Relaxed structures from a DFT study of Al on Ga's site next to interstitial H in GaN (P63mc)

They can include metastable forms and reference structures, such as a clean host or a free molecule. Learned potentials proposed many of the starting structures, and made any amorphous part.

A periodic cell (AlGa77HN78, charge +1), relaxed in HSE06:
157
Lattice="11.1469 -2.7582 5.178 -1.5924 -8.2745 10.356 6.3697 -5.5163 -10.356" pbc="T T T"
N 7.955 -6.42 -8.407
Ga 6.368 -7.349 -7.769
N 9.552 -7.353 -5.818
N 12.739 -7.353 -5.82
N 6.369 -7.345 -5.819
N 4.771 -4.601 -5.781
Ga 6.383 -9.184 -5.202
Ga 4.775 -6.442 -5.163
Ga 7.964 -6.44 -5.164
Ga 11.145 -6.435 -5.182
N 6.391 -9.176 -3.25
N 9.556 -9.192 -3.228
N 12.74 -9.191 -3.23
N 15.927 -9.178 -3.233
N 4.776 -6.443 -3.214
N 7.964 -6.435 -3.217
N 11.147 -6.437 -3.231
N 3.182 -3.685 -3.217
N 6.368 -3.676 -3.223
Ga 4.776 -10.021 -2.679
Ga 7.969 -10.108 -2.594
Ga 11.149 -10.111 -2.593
Ga 14.33 -10.11 -2.596
Ga 9.557 -7.355 -2.588
Ga 12.734 -7.355 -2.593
Ga 6.376 -7.345 -2.581
Ga 4.778 -4.6 -2.588
Ga 7.962 -4.595 -2.592
Ga 15.879 -7.374 -2.534
N 6.404 -12.894 -0.697
Ga 4.775 -11.963 -0.731
N 4.777 -10.083 -0.695
N 7.953 -10.115 -0.638
N 11.144 -10.111 -0.639
N 14.332 -10.105 -0.644
N 3.183 -7.364 -0.63
N 6.366 -7.367 -0.629
N 9.552 -7.358 -0.636
N 12.739 -7.354 -0.64
N 4.776 -4.6 -0.637
N 7.954 -4.604 -0.642
N 11.148 -4.606 -0.646
N 3.18 -1.838 -0.637
Ga 7.966 -11.946 -0.001
Ga 11.143 -11.947 -0.003
Ga 14.317 -11.941 -0.024
Ga 3.183 -9.198 0.011
Ga 6.37 -9.2 0.014
Ga 9.552 -9.194 0
Ga 12.736 -9.192 -0.003
Ga 4.776 -6.437 0
Ga 7.959 -6.442 -0.002
Ga 11.144 -6.443 -0.003
Ga 14.324 -6.437 0.013
Ga 3.185 -3.68 -0.004
Ga 6.366 -3.68 -0.003
Ga 9.551 -3.697 -0.025
Ga 1.588 -0.929 -0.002
H 4.781 -11.855 1.212
N 14.308 -11.934 1.928
N 3.184 -3.675 1.948
N 9.545 -3.712 1.927
N 9.543 -14.706 1.95
N 7.954 -11.953 1.95
N 11.142 -11.95 1.951
N 3.232 -9.22 1.968
N 6.322 -9.221 1.972
N 9.539 -9.2 1.953
N 12.73 -9.192 1.952
N 7.954 -6.45 1.951
N 1.593 -6.442 1.956
N 4.777 -6.436 1.951
N 11.141 -6.443 1.951
N 6.367 -3.679 1.95
N 4.777 -11.897 2.217
Ga 6.414 -12.89 2.647
Ga 9.555 -12.869 2.589
Ga 12.731 -12.866 2.584
Ga 7.948 -10.113 2.596
Ga 11.138 -10.111 2.589
Ga 14.319 -10.101 2.594
Ga 3.189 -7.358 2.582
Ga 6.364 -7.361 2.59
Ga 9.55 -7.361 2.589
Ga 12.733 -7.357 2.593
Ga 1.595 -4.596 2.578
Ga 4.774 -4.597 2.585
Ga 7.947 -4.616 2.585
Ga 11.144 -4.609 2.58
Ga 3.18 -1.84 2.586
Ga 6.348 -1.841 2.584
Al 4.777 -10.047 2.664
N 14.294 -15.652 4.479
N 9.557 -12.869 4.543
N 12.746 -12.872 4.54
N 1.602 -10.119 4.537
N 4.779 -10.095 4.54
N 7.961 -10.113 4.548
N 11.145 -10.114 4.543
N 3.19 -7.356 4.534
N 6.373 -7.355 4.543
N 9.555 -7.356 4.542
N 12.737 -7.357 4.545
N 1.598 -4.592 4.529
N 4.779 -4.595 4.537
N 7.963 -4.597 4.539
N 11.146 -4.595 4.535
N 6.38 -12.872 4.578
Ga 12.731 -14.706 5.173
Ga 4.777 -11.942 5.186
Ga 7.972 -11.946 5.196
Ga 11.149 -11.95 5.178
Ga 3.183 -9.189 5.185
Ga 6.374 -9.189 5.191
Ga 9.555 -9.194 5.181
Ga 12.736 -9.196 5.18
Ga 1.608 -6.427 5.153
Ga 4.781 -6.433 5.172
Ga 7.964 -6.437 5.177
Ga 11.145 -6.439 5.177
Ga 3.189 -3.675 5.174
Ga 6.369 -3.677 5.173
Ga 9.555 -3.687 5.173
N 12.745 -14.713 7.124
N 11.161 -11.954 7.134
N 7.969 -11.947 7.145
N 3.182 -9.192 7.133
N 6.373 -9.194 7.141
N 9.558 -9.193 7.138
N 1.62 -6.425 7.105
N 4.783 -6.432 7.125
N 7.969 -6.433 7.133
N 11.146 -6.43 7.132
Ga 0.082 -7.404 7.673
Ga 9.562 -12.876 7.761
Ga 12.756 -12.874 7.765
Ga 1.6 -10.127 7.768
Ga 4.776 -10.114 7.766
Ga 7.967 -10.11 7.776
Ga 11.147 -10.114 7.771
Ga 3.203 -7.354 7.765
Ga 9.557 -7.355 7.77
Ga 6.372 -7.35 7.759
N 4.768 -10.115 9.715
N 7.963 -10.112 9.741
N 11.145 -10.113 9.737
N 3.181 -7.352 9.718
N 9.555 -7.357 9.737
N 6.362 -7.35 9.709
Ga 11.149 -11.97 10.332
Ga 6.351 -9.186 10.332
Ga 3.179 -9.193 10.353
Ga 9.554 -9.194 10.362
N 11.151 -11.984 12.283
N 6.337 -9.183 12.284
N 9.553 -9.197 12.392
Ga 7.876 -10.163 12.85

A periodic cell (AlGa77HN78, charge -1), relaxed in HSE06:
157
Lattice="11.1469 -2.7582 5.178 -1.5924 -8.2745 10.356 6.3697 -5.5163 -10.356" pbc="T T T"
N 7.963 -6.434 -8.412
Ga 6.372 -7.351 -7.773
N 6.373 -7.355 -5.819
N 12.763 -7.351 -5.809
N 9.561 -7.348 -5.818
N 4.77 -4.604 -5.797
Ga 6.368 -9.194 -5.186
Ga 4.781 -6.442 -5.171
Ga 7.962 -6.437 -5.176
Ga 11.161 -6.439 -5.175
N 6.368 -9.198 -3.243
N 9.567 -9.186 -3.247
N 12.74 -9.194 -3.225
N 15.92 -9.201 -3.223
N 4.781 -6.444 -3.218
N 7.956 -6.441 -3.22
N 11.145 -6.437 -3.223
N 3.186 -3.683 -3.22
N 6.367 -3.678 -3.219
Ga 4.764 -10.11 -2.611
Ga 7.972 -10.109 -2.614
Ga 11.146 -10.111 -2.589
Ga 14.333 -10.113 -2.591
Ga 6.37 -7.376 -2.565
Ga 9.553 -7.356 -2.589
Ga 12.737 -7.354 -2.589
Ga 15.911 -7.364 -2.578
Ga 4.779 -4.605 -2.585
Ga 7.959 -4.602 -2.584
N 6.334 -12.941 -0.695
N 4.702 -10.11 -0.695
N 8.024 -10.079 -0.698
N 11.162 -10.111 -0.637
N 14.335 -10.111 -0.639
N 6.369 -7.399 -0.617
N 12.739 -7.352 -0.634
N 3.176 -7.346 -0.638
N 9.561 -7.342 -0.637
N 4.782 -4.61 -0.632
N 7.961 -4.603 -0.63
N 11.144 -4.593 -0.639
N 3.192 -1.854 -0.637
Ga 11.119 -11.953 -0.001
Ga 14.319 -11.951 -0.012
Al 4.915 -11.873 0.042
Ga 7.846 -11.9 0.03
Ga 6.358 -9.322 0.03
Ga 9.566 -9.187 -0.013
Ga 12.744 -9.194 0
Ga 4.79 -6.459 -0.001
Ga 7.948 -6.456 0.002
Ga 11.146 -6.43 0
Ga 14.331 -6.436 0.005
Ga 3.19 -3.686 -0.001
Ga 6.369 -3.678 0.001
Ga 9.551 -3.675 0.006
Ga 1.59 -0.934 -0.018
H 6.339 -11.05 0.674
N 14.319 -11.944 1.93
N 3.186 -9.195 1.945
N 9.55 -9.196 1.948
N 9.566 -14.719 1.958
N 4.731 -11.978 1.966
N 7.997 -11.977 2.004
N 11.151 -11.953 1.954
N 12.737 -9.192 1.954
N 6.367 -9.148 2.005
N 1.592 -6.436 1.95
N 4.774 -6.426 1.955
N 7.966 -6.423 1.959
N 11.144 -6.438 1.953
N 3.185 -3.675 1.953
N 6.375 -3.677 1.955
N 9.562 -3.662 1.961
Ga 6.36 -12.858 2.582
Ga 9.569 -12.882 2.603
Ga 12.741 -12.869 2.588
Ga 4.785 -10.126 2.583
Ga 7.949 -10.12 2.587
Ga 11.141 -10.115 2.585
Ga 14.33 -10.115 2.588
Ga 3.189 -7.359 2.582
Ga 9.549 -7.359 2.586
Ga 12.737 -7.355 2.59
Ga 6.369 -7.333 2.604
Ga 1.593 -4.596 2.583
Ga 4.779 -4.592 2.586
Ga 7.973 -4.587 2.593
Ga 11.148 -4.598 2.588
Ga 3.185 -1.83 2.583
Ga 6.382 -1.839 2.593
N 6.363 -12.874 4.546
N 12.723 -12.869 4.54
N 1.597 -10.115 4.539
N 4.774 -10.113 4.547
N 7.959 -10.114 4.549
N 11.142 -10.113 4.542
N 3.187 -7.354 4.537
N 9.549 -7.358 4.542
N 12.737 -7.355 4.543
N 1.595 -4.595 4.534
N 4.785 -4.592 4.539
N 7.98 -4.578 4.547
N 11.141 -4.614 4.539
N 14.424 -15.575 4.582
N 9.558 -12.877 4.559
N 6.371 -7.336 4.561
Ga 12.785 -14.708 5.178
Ga 4.772 -11.953 5.179
Ga 7.958 -11.957 5.172
Ga 11.144 -11.954 5.182
Ga 14.319 -11.95 5.16
Ga 3.186 -9.191 5.181
Ga 6.367 -9.188 5.172
Ga 9.548 -9.196 5.176
Ga 12.736 -9.193 5.175
Ga 1.593 -6.436 5.17
Ga 4.772 -6.429 5.185
Ga 7.967 -6.421 5.181
Ga 11.141 -6.439 5.176
Ga 3.191 -3.671 5.165
Ga 6.38 -3.672 5.178
Ga 9.58 -3.638 5.178
N 12.73 -14.712 7.135
N 7.957 -11.955 7.13
N 11.147 -11.952 7.135
N 3.182 -9.189 7.135
N 6.364 -9.194 7.129
N 9.551 -9.195 7.13
N 1.588 -6.438 7.113
N 4.765 -6.435 7.138
N 7.956 -6.437 7.134
N 11.145 -6.437 7.129
Ga -0.004 -7.37 7.746
Ga 9.551 -12.871 7.764
Ga 12.746 -12.873 7.762
Ga 1.592 -10.115 7.767
Ga 4.773 -10.111 7.771
Ga 7.955 -10.115 7.761
Ga 11.147 -10.113 7.762
Ga 6.359 -7.356 7.766
Ga 9.551 -7.355 7.762
Ga 3.166 -7.347 7.79
N 4.774 -10.11 9.726
N 7.957 -10.115 9.712
N 11.147 -10.114 9.711
N 6.355 -7.357 9.718
N 9.549 -7.354 9.711
N 3.145 -7.338 9.738
Ga 11.148 -11.956 10.344
Ga 9.551 -9.195 10.344
Ga 3.175 -9.176 10.357
Ga 6.369 -9.194 10.363
N 11.148 -11.971 12.287
N 6.385 -9.196 12.318
N 9.559 -9.192 12.282
Ga 7.991 -10.096 12.982

A periodic cell (AlGa77HN78, charge +1), relaxed in DD-r2SCAN (18.4% exact exchange):
157
Lattice="11.0986 -2.7462 5.1569 -1.5855 -8.2385 10.3138 6.342 -5.4924 -10.3138" pbc="T T T"
N 7.922 -6.392 -8.371
Ga 6.341 -7.316 -7.734
N 6.343 -7.312 -5.793
N 9.512 -7.32 -5.792
N 12.685 -7.321 -5.794
N 4.751 -4.58 -5.756
Ga 6.357 -9.143 -5.178
Ga 11.097 -6.407 -5.158
Ga 4.756 -6.413 -5.14
Ga 7.93 -6.412 -5.141
N 9.516 -9.151 -3.213
N 12.686 -9.151 -3.215
N 6.364 -9.136 -3.235
N 15.858 -9.139 -3.217
N 4.756 -6.414 -3.199
N 7.931 -6.407 -3.202
N 11.1 -6.408 -3.215
N 3.169 -3.668 -3.202
N 6.342 -3.659 -3.208
Ga 4.756 -9.977 -2.665
Ga 7.935 -10.063 -2.581
Ga 11.101 -10.066 -2.579
Ga 14.268 -10.065 -2.583
Ga 6.349 -7.313 -2.568
Ga 9.517 -7.322 -2.575
Ga 12.68 -7.322 -2.579
Ga 4.758 -4.579 -2.575
Ga 7.929 -4.574 -2.579
Ga 15.81 -7.342 -2.522
N 6.377 -12.837 -0.691
Ga 4.755 -11.909 -0.722
N 4.757 -10.037 -0.689
N 7.919 -10.07 -0.633
N 11.096 -10.066 -0.634
N 14.27 -10.06 -0.639
N 3.17 -7.33 -0.625
N 6.339 -7.334 -0.624
N 9.511 -7.325 -0.632
N 12.685 -7.321 -0.635
N 4.756 -4.579 -0.632
N 7.921 -4.583 -0.637
N 11.101 -4.585 -0.641
N 3.167 -1.829 -0.632
Ga 7.933 -11.894 0.002
Ga 11.095 -11.895 0
Ga 14.256 -11.889 -0.021
Ga 3.169 -9.157 0.013
Ga 6.344 -9.158 0.016
Ga 9.512 -9.154 0.002
Ga 12.681 -9.151 0
Ga 4.756 -6.408 0.003
Ga 7.926 -6.413 0.001
Ga 11.097 -6.414 0
Ga 14.262 -6.408 0.015
Ga 3.172 -3.664 -0.001
Ga 6.339 -3.663 -0.001
Ga 9.511 -3.68 -0.022
Ga 1.582 -0.924 0.001
H 4.763 -11.81 1.205
N 9.502 -14.642 1.944
N 7.92 -11.9 1.945
N 11.094 -11.897 1.945
N 14.246 -11.881 1.923
N 9.499 -9.159 1.947
N 12.675 -9.151 1.946
N 4.757 -6.408 1.946
N 7.921 -6.421 1.945
N 11.094 -6.414 1.945
N 3.171 -3.658 1.942
N 6.341 -3.662 1.944
N 9.505 -3.694 1.922
N 3.218 -9.179 1.962
N 6.297 -9.18 1.966
N 1.587 -6.413 1.95
N 4.757 -11.847 2.207
Ga 6.388 -12.834 2.638
Ga 9.515 -12.813 2.582
Ga 12.676 -12.809 2.576
Ga 7.915 -10.068 2.588
Ga 11.09 -10.066 2.581
Ga 14.258 -10.056 2.586
Ga 3.175 -7.325 2.574
Ga 6.338 -7.328 2.582
Ga 9.509 -7.328 2.581
Ga 12.679 -7.324 2.585
Ga 1.589 -4.575 2.57
Ga 4.754 -4.577 2.577
Ga 7.914 -4.595 2.577
Ga 11.097 -4.588 2.573
Ga 3.167 -1.832 2.578
Ga 6.322 -1.832 2.576
Al 4.757 -10.004 2.653
N 14.233 -15.583 4.464
N 9.516 -12.812 4.527
N 12.692 -12.816 4.524
N 1.595 -10.074 4.521
N 4.759 -10.052 4.523
N 7.928 -10.068 4.532
N 11.098 -10.069 4.526
N 3.177 -7.324 4.517
N 6.346 -7.322 4.527
N 9.514 -7.323 4.526
N 12.683 -7.324 4.529
N 1.592 -4.571 4.513
N 4.759 -4.575 4.521
N 7.93 -4.576 4.523
N 11.098 -4.574 4.519
N 6.353 -12.816 4.561
Ga 1.602 -6.398 5.135
Ga 12.676 -14.641 5.155
Ga 4.757 -11.89 5.167
Ga 7.939 -11.894 5.178
Ga 11.101 -11.897 5.16
Ga 9.514 -9.153 5.163
Ga 12.681 -9.155 5.161
Ga 3.171 -9.148 5.167
Ga 6.347 -9.149 5.173
Ga 4.761 -6.404 5.154
Ga 7.931 -6.408 5.159
Ga 11.097 -6.41 5.159
Ga 3.177 -3.658 5.155
Ga 6.342 -3.661 5.155
Ga 9.514 -3.67 5.155
N 12.69 -14.649 7.097
N 7.935 -11.895 7.118
N 11.113 -11.901 7.107
N 3.169 -9.152 7.107
N 6.346 -9.154 7.114
N 9.517 -9.153 7.112
N 1.614 -6.396 7.079
N 4.763 -6.403 7.098
N 7.935 -6.405 7.106
N 11.098 -6.401 7.106
Ga 0.082 -7.37 7.646
Ga 9.521 -12.819 7.732
Ga 12.7 -12.817 7.736
Ga 1.594 -10.083 7.74
Ga 4.756 -10.069 7.737
Ga 7.933 -10.065 7.748
Ga 11.1 -10.069 7.742
Ga 3.19 -7.321 7.736
Ga 6.345 -7.317 7.73
Ga 9.516 -7.323 7.741
N 4.748 -10.071 9.678
N 7.929 -10.067 9.704
N 11.098 -10.068 9.7
N 3.168 -7.32 9.68
N 6.335 -7.317 9.672
N 9.514 -7.324 9.7
Ga 11.102 -11.918 10.293
Ga 3.166 -9.152 10.314
Ga 9.514 -9.153 10.325
Ga 6.325 -9.145 10.293
N 11.103 -11.931 12.236
N 6.311 -9.142 12.237
N 9.512 -9.156 12.344
Ga 7.843 -10.118 12.801

A periodic cell (AlGa77HN78, charge -1), relaxed in DD-r2SCAN (18.4% exact exchange):
157
Lattice="11.0986 -2.7462 5.1569 -1.5855 -8.2385 10.3138 6.342 -5.4924 -10.3138" pbc="T T T"
N 7.928 -6.406 -8.377
Ga 6.345 -7.319 -7.741
N 6.345 -7.323 -5.796
N 9.519 -7.316 -5.795
N 12.708 -7.319 -5.786
N 4.749 -4.584 -5.774
Ga 6.34 -9.154 -5.166
Ga 7.928 -6.409 -5.154
Ga 11.113 -6.411 -5.154
Ga 4.761 -6.414 -5.149
N 6.34 -9.158 -3.231
N 12.685 -9.154 -3.212
N 15.852 -9.161 -3.21
N 9.526 -9.145 -3.235
N 4.761 -6.417 -3.205
N 7.922 -6.413 -3.207
N 11.097 -6.408 -3.21
N 3.172 -3.667 -3.208
N 6.34 -3.662 -3.206
Ga 4.743 -10.065 -2.601
Ga 7.938 -10.064 -2.603
Ga 11.097 -10.067 -2.578
Ga 14.271 -10.069 -2.58
Ga 6.342 -7.344 -2.554
Ga 9.512 -7.324 -2.578
Ga 12.682 -7.322 -2.578
Ga 15.842 -7.331 -2.568
Ga 4.758 -4.585 -2.574
Ga 7.924 -4.582 -2.573
N 6.308 -12.887 -0.694
N 4.679 -10.064 -0.695
N 7.992 -10.034 -0.696
N 11.114 -10.067 -0.635
N 14.273 -10.066 -0.637
N 6.342 -7.368 -0.615
N 3.162 -7.313 -0.636
N 9.52 -7.31 -0.634
N 12.684 -7.32 -0.632
N 4.762 -4.59 -0.63
N 7.926 -4.583 -0.627
N 11.095 -4.573 -0.637
N 3.179 -1.847 -0.634
Ga 11.07 -11.901 -0.001
Ga 14.256 -11.899 -0.012
Al 4.895 -11.821 0.041
Ga 7.811 -11.848 0.03
Ga 6.331 -9.283 0.03
Ga 12.689 -9.153 0.001
Ga 9.525 -9.147 -0.013
Ga 4.769 -6.432 0
Ga 7.914 -6.428 0.003
Ga 11.098 -6.402 0
Ga 14.269 -6.408 0.005
Ga 3.177 -3.67 -0.001
Ga 6.341 -3.662 0.001
Ga 9.51 -3.659 0.006
Ga 1.584 -0.931 -0.018
H 6.312 -11.001 0.657
N 9.525 -14.654 1.95
N 11.103 -11.901 1.946
N 14.256 -11.892 1.921
N 3.173 -9.155 1.937
N 9.509 -9.155 1.941
N 12.682 -9.152 1.946
N 1.585 -6.408 1.942
N 4.753 -6.399 1.947
N 11.096 -6.41 1.945
N 3.171 -3.658 1.944
N 6.348 -3.661 1.947
N 4.711 -11.925 1.959
N 7.962 -11.924 1.996
N 6.34 -9.109 1.997
N 7.932 -6.395 1.951
N 9.52 -3.646 1.953
Ga 6.333 -12.803 2.574
Ga 9.527 -12.825 2.592
Ga 12.686 -12.813 2.577
Ga 4.764 -10.082 2.575
Ga 7.916 -10.076 2.578
Ga 11.093 -10.071 2.575
Ga 14.268 -10.071 2.578
Ga 3.175 -7.327 2.572
Ga 6.342 -7.301 2.594
Ga 9.508 -7.326 2.576
Ga 12.682 -7.323 2.579
Ga 1.587 -4.576 2.573
Ga 4.759 -4.572 2.576
Ga 7.939 -4.567 2.582
Ga 11.1 -4.578 2.578
Ga 3.172 -1.822 2.573
Ga 6.354 -1.831 2.582
N 6.335 -12.819 4.529
N 9.516 -12.821 4.54
N 12.667 -12.812 4.521
N 1.59 -10.071 4.52
N 4.753 -10.069 4.529
N 7.924 -10.07 4.531
N 11.094 -10.069 4.523
N 3.174 -7.322 4.518
N 6.343 -7.304 4.542
N 9.508 -7.326 4.524
N 12.682 -7.323 4.524
N 1.589 -4.575 4.515
N 4.765 -4.572 4.52
N 7.946 -4.558 4.528
N 11.092 -4.594 4.52
N 14.361 -15.508 4.562
Ga 14.257 -11.897 5.139
Ga 1.586 -6.408 5.149
Ga 3.178 -3.655 5.144
Ga 12.729 -14.644 5.157
Ga 4.752 -11.901 5.159
Ga 7.924 -11.905 5.152
Ga 11.095 -11.902 5.161
Ga 3.172 -9.151 5.16
Ga 9.507 -9.156 5.155
Ga 12.681 -9.153 5.154
Ga 6.339 -9.147 5.152
Ga 4.752 -6.401 5.164
Ga 7.933 -6.393 5.16
Ga 11.093 -6.411 5.155
Ga 6.352 -3.656 5.157
Ga 9.539 -3.622 5.157
N 12.676 -14.648 7.106
N 7.923 -11.903 7.101
N 11.098 -11.9 7.105
N 6.337 -9.154 7.1
N 9.51 -9.155 7.101
N 3.168 -9.149 7.107
N 1.581 -6.409 7.083
N 4.744 -6.407 7.108
N 7.922 -6.409 7.105
N 11.097 -6.409 7.1
Ga 9.51 -12.815 7.733
Ga 12.69 -12.817 7.731
Ga 1.586 -10.072 7.736
Ga 4.752 -10.067 7.74
Ga 7.921 -10.071 7.73
Ga 11.098 -10.069 7.73
Ga -0.004 -7.338 7.714
Ga 6.332 -7.324 7.735
Ga 9.51 -7.323 7.731
Ga 3.152 -7.315 7.759
N 4.753 -10.066 9.686
N 7.922 -10.071 9.673
N 11.099 -10.07 9.671
N 3.131 -7.306 9.698
N 6.327 -7.325 9.678
N 9.507 -7.322 9.671
Ga 11.1 -11.904 10.302
Ga 6.342 -9.154 10.321
Ga 9.509 -9.155 10.302
Ga 3.161 -9.136 10.316
N 11.1 -11.919 12.236
N 9.518 -9.152 12.231
N 6.357 -9.156 12.268
Ga 7.957 -10.052 12.929

A periodic cell (AlGa77HN78, charge +1), relaxed in r2SCAN:
157
Lattice="11.1433 -2.7573 5.1844 -1.5919 -8.2718 10.3687 6.3676 -5.5145 -10.3687" pbc="T T T"
N 7.954 -6.419 -8.416
Ga 6.367 -7.346 -7.774
N 6.368 -7.342 -5.824
N 9.55 -7.35 -5.823
N 12.736 -7.35 -5.825
N 4.769 -4.599 -5.786
Ga 6.382 -9.18 -5.205
Ga 9.557 -9.188 -5.185
Ga 4.775 -6.439 -5.166
Ga 7.963 -6.438 -5.166
Ga 11.142 -6.432 -5.185
N 6.39 -9.173 -3.253
N 9.554 -9.188 -3.231
N 12.737 -9.188 -3.233
N 15.922 -9.176 -3.235
N 4.775 -6.44 -3.217
N 7.963 -6.433 -3.22
N 11.144 -6.434 -3.233
N 3.181 -3.682 -3.22
N 6.367 -3.674 -3.226
Ga 4.775 -10.02 -2.679
Ga 7.967 -10.103 -2.594
Ga 11.146 -10.107 -2.592
Ga 14.326 -10.106 -2.596
Ga 9.555 -7.352 -2.588
Ga 12.731 -7.352 -2.592
Ga 6.374 -7.342 -2.581
Ga 4.777 -4.597 -2.588
Ga 7.961 -4.593 -2.592
Ga 15.872 -7.373 -2.532
N 6.404 -12.888 -0.694
Ga 4.774 -11.953 -0.707
N 4.776 -10.073 -0.695
N 7.952 -10.11 -0.638
N 11.141 -10.107 -0.638
N 14.328 -10.101 -0.644
N 3.182 -7.359 -0.63
N 6.365 -7.362 -0.629
N 9.55 -7.355 -0.636
N 12.736 -7.351 -0.639
N 4.775 -4.597 -0.636
N 7.953 -4.6 -0.641
N 11.145 -4.603 -0.645
N 3.18 -1.836 -0.636
Ga 7.966 -11.941 0.004
Ga 11.14 -11.943 0.001
Ga 14.314 -11.937 -0.021
Ga 3.181 -9.192 0.014
Ga 6.371 -9.194 0.017
Ga 9.55 -9.19 0.003
Ga 12.733 -9.188 0.001
Ga 4.775 -6.433 0.004
Ga 7.958 -6.438 0.002
Ga 11.142 -6.44 0.001
Ga 14.319 -6.433 0.017
Ga 3.184 -3.678 0
Ga 6.365 -3.677 0
Ga 9.549 -3.694 -0.021
Ga 1.588 -0.928 0.002
H 4.781 -11.891 1.212
N 14.304 -11.929 1.932
N 9.543 -3.708 1.931
N 9.541 -14.701 1.954
N 7.953 -11.948 1.954
N 11.139 -11.945 1.955
N 3.232 -9.216 1.971
N 6.321 -9.218 1.975
N 9.537 -9.195 1.956
N 12.727 -9.188 1.956
N 1.594 -6.439 1.959
N 4.776 -6.433 1.955
N 7.953 -6.447 1.955
N 11.139 -6.439 1.955
N 3.184 -3.673 1.951
N 6.366 -3.676 1.954
N 4.776 -11.897 2.222
Ga 9.554 -12.864 2.596
Ga 12.728 -12.86 2.591
Ga 7.947 -10.108 2.602
Ga 11.135 -10.107 2.596
Ga 14.315 -10.097 2.601
Ga 3.188 -7.355 2.589
Ga 6.363 -7.358 2.596
Ga 9.548 -7.357 2.596
Ga 12.73 -7.353 2.599
Ga 1.596 -4.594 2.585
Ga 4.773 -4.595 2.592
Ga 7.946 -4.612 2.592
Ga 11.141 -4.606 2.587
Ga 3.18 -1.84 2.593
Ga 6.348 -1.84 2.591
Ga 6.415 -12.887 2.656
Al 4.776 -10.046 2.664
N 14.29 -15.646 4.488
N 9.555 -12.864 4.55
N 12.743 -12.867 4.547
N 1.602 -10.114 4.544
N 4.778 -10.093 4.541
N 11.142 -10.109 4.549
N 3.19 -7.354 4.54
N 6.372 -7.352 4.549
N 9.553 -7.352 4.549
N 1.599 -4.59 4.536
N 4.778 -4.593 4.544
N 7.962 -4.594 4.546
N 11.143 -4.592 4.542
N 6.379 -12.868 4.586
N 7.959 -10.108 4.554
N 12.734 -7.353 4.552
Ga 12.727 -14.699 5.184
Ga 4.777 -11.938 5.196
Ga 7.971 -11.942 5.206
Ga 11.145 -11.945 5.188
Ga 3.184 -9.186 5.194
Ga 6.372 -9.186 5.2
Ga 9.552 -9.19 5.19
Ga 12.732 -9.192 5.189
Ga 1.608 -6.425 5.163
Ga 4.78 -6.43 5.182
Ga 7.962 -6.434 5.187
Ga 11.142 -6.436 5.187
Ga 6.367 -3.675 5.183
Ga 9.553 -3.685 5.183
N 12.741 -14.708 7.135
N 11.158 -11.949 7.143
N 3.182 -9.189 7.143
N 6.371 -9.191 7.15
N 9.555 -9.19 7.147
N 1.62 -6.422 7.116
N 4.782 -6.429 7.134
N 7.966 -6.43 7.142
N 11.143 -6.427 7.142
N 7.967 -11.943 7.155
Ga 0.079 -7.397 7.688
Ga 9.56 -12.87 7.774
Ga 12.752 -12.868 7.778
Ga 1.6 -10.122 7.782
Ga 4.775 -10.109 7.779
Ga 7.965 -10.105 7.788
Ga 11.144 -10.11 7.783
Ga 3.202 -7.351 7.778
Ga 9.555 -7.352 7.782
Ga 6.37 -7.347 7.772
N 4.767 -10.111 9.729
N 11.143 -10.109 9.748
N 9.552 -7.353 9.748
N 3.181 -7.349 9.731
N 6.361 -7.347 9.722
N 7.961 -10.108 9.752
Ga 11.147 -11.965 10.348
Ga 6.351 -9.182 10.349
Ga 3.179 -9.189 10.37
Ga 9.552 -9.19 10.377
N 11.148 -11.978 12.301
N 6.337 -9.179 12.301
N 9.55 -9.192 12.4
Ga 7.879 -10.156 12.87
